Relaxed surfaces of PbSrO2 (C2/c)

Miller indices refer to the conventional cell with roughly a = 7.5 Å, b = 7.3 Å, c = 6.1 Å, beta = 127.0°. A slab's termination, or an adsorbate's site, needn't be the most stable one. Unless it was free, the lattice is the bulk crystal's, which may come from another functional.

A (11-1) slab (12 O, 6 Pb and 6 Sr atoms), relaxed in r2SCAN:
24
Lattice="5.3003 0 0 -2.5354 5.7246 0 0 0 28.2973" pbc="T T F"
Pb 4.018 1.391 7.7
O 0.813 1.335 8.113
Sr 1.308 3.363 9.086
O 3.853 3.234 9.204
O 3.707 0.1 9.53
Sr -1.359 5.627 9.958
Pb 3.841 2.036 11.151
O 1.645 2.043 11.251
Pb 1.233 4.373 12.424
O -1.869 4.469 12.459
Sr 1.13 0.898 13.587
O 3.767 0.799 13.953
O 1.105 3.288 14.344
Sr 3.741 3.189 14.71
O -1.096 5.343 15.838
Pb 1.103 5.439 15.873
O 3.226 2.044 17.046
Pb 1.031 2.051 17.146
Sr -1.606 4.185 18.339
O 1.165 3.987 18.768
O 1.019 0.853 19.094
Sr 3.564 0.724 19.211
O 4.058 2.752 20.185
Pb 0.853 2.696 20.597

A (001) slab (12 O, 6 Pb and 6 Sr atoms), relaxed in r2SCAN:
24
Lattice="5.3003 0 0 -0.2195 5.2958 0 0 0 28.2755" pbc="T T F"
Sr 2.726 1.486 7.755
Pb 0.058 4.181 7.826
O 0.114 1.068 7.942
O 2.3 4.2 7.937
O 2.706 1.855 10.096
O 0.26 4.035 10.24
Sr 0.067 1.442 10.325
Pb 2.569 4.078 10.262
O 4.847 1.384 12.811
Sr 5.114 3.992 12.825
Pb 2.616 1.347 12.921
O 2.456 3.522 13.084
O -0.15 4.437 15.191
Pb 5.209 1.315 15.355
O 2.979 1.279 15.465
Sr 2.492 3.967 15.451
Sr 2.458 1.221 17.95
O 2.046 3.923 18.036
Pb 5.037 3.881 18.014
O 5.12 0.808 18.179
O 2.411 1.595 20.333
O 0.005 3.758 20.339
Pb 2.248 3.778 20.45
Sr 5.1 1.177 20.521

A (11-2) slab (16 O, 8 Pb and 8 Sr atoms), relaxed in r2SCAN:
32
Lattice="5.3003 0 0 -2.3159 9.4294 0 0 0 27.5035" pbc="T T F"
Pb 4.138 0.555 7.899
O 0.953 0.35 8.2
Sr -0.98 7.666 9.17
O 1.559 8.141 9.153
Sr 1.393 1.707 10.02
O 3.969 1.668 10.029
Pb 1.535 5.619 10.613
O 3.703 5.709 10.773
Pb 1.616 9.128 11.247
O -0.604 8.984 11.252
O 1.406 3.642 11.704
Sr 4.005 3.399 11.875
O 1.397 6.641 12.779
Sr -1.174 6.955 12.778
Pb 1.214 1.257 13.511
O 3.376 1.347 13.565
O -0.821 4.62 13.938
Pb 1.341 4.711 13.993
Sr 1.413 8.442 14.726
O -1.157 8.755 14.724
Sr 3.851 2.569 15.628
O 1.149 2.326 15.8
Pb -1.377 6.269 16.256
O 0.844 6.413 16.252
O 4.153 0.258 16.73
Pb 1.02 0.349 16.891
Sr 1.162 4.261 17.483
O 3.887 4.3 17.474
Sr 1.219 7.73 18.333
O -1.319 7.256 18.351
O 1.602 5.618 19.303
Pb 3.717 5.413 19.604

A (22-1) slab (16 O, 8 Pb and 8 Sr atoms), relaxed in r2SCAN:
32
Lattice="5.3003 0 0 0.0101 10.1457 0 0 0 26.0149" pbc="T T F"
Pb 4.29 1.508 7.647
O 1.141 1.745 7.953
Sr 1.53 3.947 7.974
O 4.066 3.803 8.087
O 4.074 0.895 9.779
Sr 1.498 1.171 10.212
Pb 4.094 4.019 10.301
O 1.926 3.688 10.401
Pb 1.481 6.505 10.364
O 3.663 6.362 10.629
Sr 4.141 8.792 10.557
O 1.493 8.833 10.812
O 1.229 6.299 12.535
Pb 3.994 1.331 12.932
Sr 1.342 3.818 12.867
O 0.897 1.341 12.984
O 4.413 8.804 13.031
Sr 3.969 6.328 13.148
Pb 1.316 8.815 13.082
O 4.081 3.847 13.48
O 3.818 1.313 15.202
O 1.647 3.783 15.386
Sr 1.169 1.354 15.458
O 3.384 6.458 15.614
Pb 3.83 3.641 15.651
Pb 1.217 6.126 15.714
Sr 3.813 8.975 15.803
O 1.237 9.251 16.236
O 1.245 6.343 17.928
Sr 3.781 6.199 18.041
O 4.17 8.401 18.062
Pb 1.021 8.638 18.368
